Relaxed surfaces of FeNiP (P-62m)

Miller indices refer to the conventional cell with roughly a = 5.8 Å, c = 3.3 Å. A slab's termination, or an adsorbate's site, needn't be the most stable one. Unless it was free, the lattice is the bulk crystal's, which may come from another functional.

A (11-21) slab (24 Fe, 24 Ni and 24 P atoms), relaxed in RPBE with the first 36 atoms held:
72
Lattice="8.9953 0 0 0 10.1808 0 0 0 21.9265" pbc="T T F"
P 3.164 1.738 5.904
P 7.662 3.352 5.904
P 7.662 6.828 5.904
P 3.164 8.443 5.904
Ni 5.714 2.177 6.177
Ni 1.216 2.913 6.177
Ni 1.216 7.268 6.177
Ni 5.714 8.004 6.177
Ni 1.541 0 6.438
Fe 8.224 1.255 6.403
Fe 3.727 3.836 6.403
Ni 6.038 5.09 6.438
Fe 3.727 6.345 6.403
Fe 8.224 8.926 6.403
Fe 4.145 0 6.845
P 6.386 0 6.774
P 1.888 5.09 6.774
Fe 8.643 5.09 6.845
P 0.657 1.697 8.045
P 5.154 3.394 8.045
P 5.154 6.787 8.045
P 0.657 8.484 8.045
Ni 3.099 2.031 8.269
Ni 7.597 3.059 8.269
Ni 7.597 7.122 8.269
Ni 3.099 8.149 8.269
Fe 5.653 1.321 8.622
Fe 1.155 3.77 8.622
Fe 1.155 6.411 8.622
Fe 5.653 8.86 8.622
Ni 7.976 0 8.708
Ni 3.478 5.09 8.708
Fe 1.581 0 9.115
Fe 6.078 5.09 9.115
P 3.866 0 9.157
P 8.363 5.09 9.157
P 7.06 1.699 10.254
P 2.563 3.392 10.254
P 2.563 6.789 10.254
P 7.06 8.482 10.254
Ni 0.509 2.047 10.494
Ni 5.006 3.043 10.494
Ni 5.006 7.138 10.494
Ni 0.509 8.133 10.494
Fe 3.067 1.324 10.852
Fe 7.564 3.767 10.852
Fe 7.564 6.414 10.852
Fe 3.067 8.857 10.852
Ni 5.397 0 10.96
Ni 0.899 5.09 10.96
Fe 7.979 0 11.318
Fe 3.481 5.09 11.318
P 1.27 0 11.38
P 5.767 5.09 11.38
Ni 6.726 1.956 12.564
Ni 2.229 3.135 12.564
Ni 2.229 7.046 12.564
Ni 6.726 8.225 12.564
P 4.312 1.704 12.691
P 8.809 3.387 12.691
P 8.809 6.794 12.691
P 4.312 8.477 12.691
Fe 0.394 1.259 13.049
Fe 4.892 3.831 13.049
Fe 4.892 6.35 13.049
Fe 0.394 8.922 13.049
Ni 2.802 0 13.074
Ni 7.3 5.09 13.074
Fe 5.367 0 13.648
P 7.546 0 13.605
Fe 0.869 5.09 13.648
P 3.048 5.09 13.605

A (11-21) slab with N added as an adsorbate (24 Fe, 1 N, 24 Ni and 24 P atoms, net moment 2.3 μB), relaxed in RPBE with the first 36 atoms held:
73
Lattice="8.9953 0 0 0 10.1808 0 0 0 21.9265" pbc="T T F"
Fe 5.38 0 5.784
P 7.559 0 5.809
Fe 0.883 5.09 5.784
P 3.062 5.09 5.809
Ni 2.82 0 6.354
Fe 0.412 1.26 6.37
Fe 4.909 3.831 6.37
Ni 7.318 5.09 6.354
Fe 4.909 6.35 6.37
Fe 0.412 8.921 6.37
P 4.327 1.704 6.743
P 8.825 3.386 6.743
P 8.825 6.795 6.743
P 4.327 8.476 6.743
Ni 6.743 1.96 6.854
Ni 2.245 3.131 6.854
Ni 2.245 7.05 6.854
Ni 6.743 8.221 6.854
P 1.289 0 8.045
P 5.786 5.09 8.045
Fe 7.999 0 8.087
Fe 3.501 5.09 8.087
Ni 5.399 0 8.494
Ni 0.901 5.09 8.494
Fe 3.075 1.321 8.58
Fe 7.573 3.77 8.58
Fe 7.573 6.411 8.58
Fe 3.075 8.86 8.58
Ni 0.522 2.031 8.933
Ni 5.02 3.059 8.933
Ni 5.02 7.122 8.933
Ni 0.522 8.149 8.933
P 7.075 1.697 9.157
P 2.577 3.394 9.157
P 2.577 6.787 9.157
P 7.075 8.484 9.157
Fe 1.617 0 10.292
P 3.894 0 10.291
Fe 6.032 5.09 10.272
P 8.343 5.09 10.31
Ni 8 0.001 10.703
Ni 3.474 5.092 10.724
Fe 5.68 1.295 10.814
Fe 1.157 3.791 10.782
Fe 1.157 6.39 10.782
Fe 5.681 8.886 10.814
Ni 3.13 2.043 11.146
Ni 3.129 8.139 11.146
Ni 7.571 3.089 11.19
Ni 7.571 7.091 11.191
P 0.682 1.684 11.35
P 0.681 8.496 11.349
P 5.116 3.397 11.359
P 5.116 6.784 11.358
Fe 4.208 0 12.617
P 6.448 0 12.646
P 1.931 5.09 12.57
Fe 8.698 5.09 12.601
Ni 1.609 0 12.972
Fe 8.298 1.232 13.014
Fe 8.297 8.948 13.012
Fe 3.752 3.859 13.092
Fe 3.75 6.324 13.092
Ni 5.864 2.209 13.186
Ni 1.259 2.912 13.216
Ni 1.258 7.269 13.216
Ni 5.864 7.972 13.185
P 3.215 1.757 13.508
P 3.212 8.425 13.507
P 7.867 3.315 13.562
P 7.866 6.865 13.562
N 4.724 5.092 13.882
Ni 6.52 5.09 13.918

A (11-21) slab (24 Fe, 24 Ni and 24 P atoms), relaxed in RPBE with the first 36 atoms held:
72
Lattice="8.9953 0 0 0 10.1808 0 0 0 21.9265" pbc="T T F"
Fe 5.38 0 5.784
P 7.559 0 5.809
Fe 0.883 5.09 5.784
P 3.062 5.09 5.809
Ni 2.82 0 6.354
Fe 0.412 1.26 6.37
Fe 4.909 3.831 6.37
Ni 7.318 5.09 6.354
Fe 4.909 6.35 6.37
Fe 0.412 8.921 6.37
P 4.327 1.704 6.743
P 8.825 3.386 6.743
P 8.825 6.795 6.743
P 4.327 8.476 6.743
Ni 6.743 1.96 6.854
Ni 2.245 3.131 6.854
Ni 2.245 7.05 6.854
Ni 6.743 8.221 6.854
P 1.289 0 8.045
P 5.786 5.09 8.045
Fe 7.999 0 8.087
Fe 3.501 5.09 8.087
Ni 5.399 0 8.494
Ni 0.901 5.09 8.494
Fe 3.075 1.321 8.58
Fe 7.573 3.77 8.58
Fe 7.573 6.411 8.58
Fe 3.075 8.86 8.58
Ni 0.522 2.031 8.933
Ni 5.02 3.059 8.933
Ni 5.02 7.122 8.933
Ni 0.522 8.149 8.933
P 7.075 1.697 9.157
P 2.577 3.394 9.157
P 2.577 6.787 9.157
P 7.075 8.484 9.157
Fe 1.607 0 10.299
P 3.9 0 10.28
Fe 6.104 5.09 10.299
P 8.397 5.09 10.28
Ni 8 0 10.704
Ni 3.502 5.091 10.705
Fe 5.688 1.3 10.824
Fe 1.19 3.79 10.823
Fe 1.19 6.391 10.823
Fe 5.688 8.881 10.824
Ni 3.13 2.042 11.129
Ni 7.628 3.049 11.129
Ni 7.627 7.132 11.129
Ni 3.13 8.139 11.129
P 0.668 1.68 11.376
P 5.166 3.41 11.376
P 5.166 6.771 11.376
P 0.668 8.501 11.376
Fe 4.148 0 12.587
Fe 8.646 5.09 12.587
P 6.386 0 12.68
P 1.889 5.09 12.68
Ni 1.541 0 12.983
Fe 8.225 1.254 13.015
Fe 3.728 3.836 13.016
Ni 6.04 5.091 12.985
Fe 3.728 6.345 13.016
Fe 8.225 8.927 13.015
Ni 5.715 2.185 13.251
Ni 1.217 2.906 13.251
Ni 1.216 7.275 13.251
Ni 5.715 7.996 13.251
P 3.166 1.739 13.51
P 7.664 3.351 13.509
P 7.665 6.83 13.51
P 3.166 8.442 13.509

A (11-21) slab with O added as an adsorbate (24 Fe, 24 Ni, 1 O and 24 P atoms, net moment 1.3 μB), relaxed in RPBE with the first 36 atoms held:
73
Lattice="8.9953 0 0 0 10.1808 0 0 0 21.9265" pbc="T T F"
Fe 5.38 0 5.784
P 7.559 0 5.809
Fe 0.883 5.09 5.784
P 3.062 5.09 5.809
Ni 2.82 0 6.354
Fe 0.412 1.26 6.37
Fe 4.909 3.831 6.37
Ni 7.318 5.09 6.354
Fe 4.909 6.35 6.37
Fe 0.412 8.921 6.37
P 4.327 1.704 6.743
P 8.825 3.386 6.743
P 8.825 6.795 6.743
P 4.327 8.476 6.743
Ni 6.743 1.96 6.854
Ni 2.245 3.131 6.854
Ni 2.245 7.05 6.854
Ni 6.743 8.221 6.854
P 1.289 0 8.045
P 5.786 5.09 8.045
Fe 7.999 0 8.087
Fe 3.501 5.09 8.087
Ni 5.399 0 8.494
Ni 0.901 5.09 8.494
Fe 3.075 1.321 8.58
Fe 7.573 3.77 8.58
Fe 7.573 6.411 8.58
Fe 3.075 8.86 8.58
Ni 0.522 2.031 8.933
Ni 5.02 3.059 8.933
Ni 5.02 7.122 8.933
Ni 0.522 8.149 8.933
P 7.075 1.697 9.157
P 2.577 3.394 9.157
P 2.577 6.787 9.157
P 7.075 8.484 9.157
Fe 1.614 0 10.303
P 3.891 0 10.285
Fe 6.06 5.09 10.329
P 8.363 5.09 10.282
Ni 7.996 0 10.709
Ni 3.473 5.09 10.748
Fe 5.674 1.296 10.805
Fe 1.164 3.791 10.788
Fe 1.164 6.39 10.788
Fe 5.674 8.885 10.805
Ni 7.606 3.05 11.144
Ni 7.605 7.131 11.144
Ni 3.135 2.063 11.153
Ni 3.134 8.118 11.153
P 0.672 1.686 11.362
P 5.128 3.394 11.367
P 5.128 6.787 11.368
P 0.672 8.495 11.362
Fe 4.171 0 12.596
P 6.425 0 12.634
P 1.903 5.091 12.581
Fe 8.645 5.091 12.57
Ni 1.58 -0.001 12.983
Fe 8.267 1.243 13.019
Fe 8.267 8.937 13.019
Fe 3.769 3.85 13.104
Fe 3.769 6.331 13.104
Ni 5.798 2.174 13.199
Ni 1.237 2.932 13.22
Ni 6.144 5.09 13.242
Ni 1.238 7.249 13.22
Ni 5.797 8.008 13.199
P 3.177 1.752 13.506
P 7.759 3.338 13.523
P 7.759 6.843 13.523
P 3.178 8.429 13.506
O 4.525 5.09 14.242

A (11-21) slab with O added as an adsorbate (24 Fe, 24 Ni, 1 O and 24 P atoms, net moment 0.3 μB), relaxed in RPBE with the first 36 atoms held:
73
Lattice="8.9953 0 0 0 10.1808 0 0 0 21.9265" pbc="T T F"
P 3.164 1.738 5.904
P 7.662 3.352 5.904
P 7.662 6.828 5.904
P 3.164 8.443 5.904
Ni 5.714 2.177 6.177
Ni 1.216 2.913 6.177
Ni 1.216 7.268 6.177
Ni 5.714 8.004 6.177
Ni 1.541 0 6.438
Fe 8.224 1.255 6.403
Fe 3.727 3.836 6.403
Ni 6.038 5.09 6.438
Fe 3.727 6.345 6.403
Fe 8.224 8.926 6.403
Fe 4.145 0 6.845
P 6.386 0 6.774
P 1.888 5.09 6.774
Fe 8.643 5.09 6.845
P 0.657 1.697 8.045
P 5.154 3.394 8.045
P 5.154 6.787 8.045
P 0.657 8.484 8.045
Ni 3.099 2.031 8.269
Ni 7.597 3.059 8.269
Ni 7.597 7.122 8.269
Ni 3.099 8.149 8.269
Fe 5.653 1.321 8.622
Fe 1.155 3.77 8.622
Fe 1.155 6.411 8.622
Fe 5.653 8.86 8.622
Ni 7.976 0 8.708
Ni 3.478 5.09 8.708
Fe 1.581 0 9.115
Fe 6.078 5.09 9.115
P 3.866 0 9.157
P 8.363 5.09 9.157
P 7.091 1.685 10.244
P 2.583 3.38 10.244
P 2.583 6.801 10.244
P 7.091 8.495 10.244
Ni 5.03 3.025 10.513
Ni 5.03 7.156 10.513
Ni 0.554 2.079 10.588
Ni 0.554 8.102 10.588
Fe 7.577 3.759 10.848
Fe 7.577 6.422 10.848
Ni 5.426 0 10.949
Fe 3.087 1.308 10.858
Fe 3.087 8.873 10.858
Ni 0.916 5.09 10.953
Fe 8.025 0 11.305
Fe 3.497 5.09 11.309
P 1.263 0 11.356
P 5.789 5.09 11.386
Ni 6.775 1.96 12.567
Ni 2.247 3.149 12.551
Ni 2.246 7.031 12.55
Ni 6.775 8.221 12.567
P 4.347 1.713 12.653
P 8.841 3.342 12.687
P 8.841 6.839 12.687
P 4.347 8.468 12.653
Ni 2.808 0 13.112
Fe 4.909 3.833 13.05
Ni 7.334 5.09 13.063
Fe 4.909 6.347 13.05
Fe 0.46 1.189 13.219
Fe 0.46 8.991 13.219
P 7.476 0 13.508
Fe 5.333 0 13.633
Fe 0.882 5.09 13.619
P 3.069 5.09 13.609
O 1.391 0 14.385
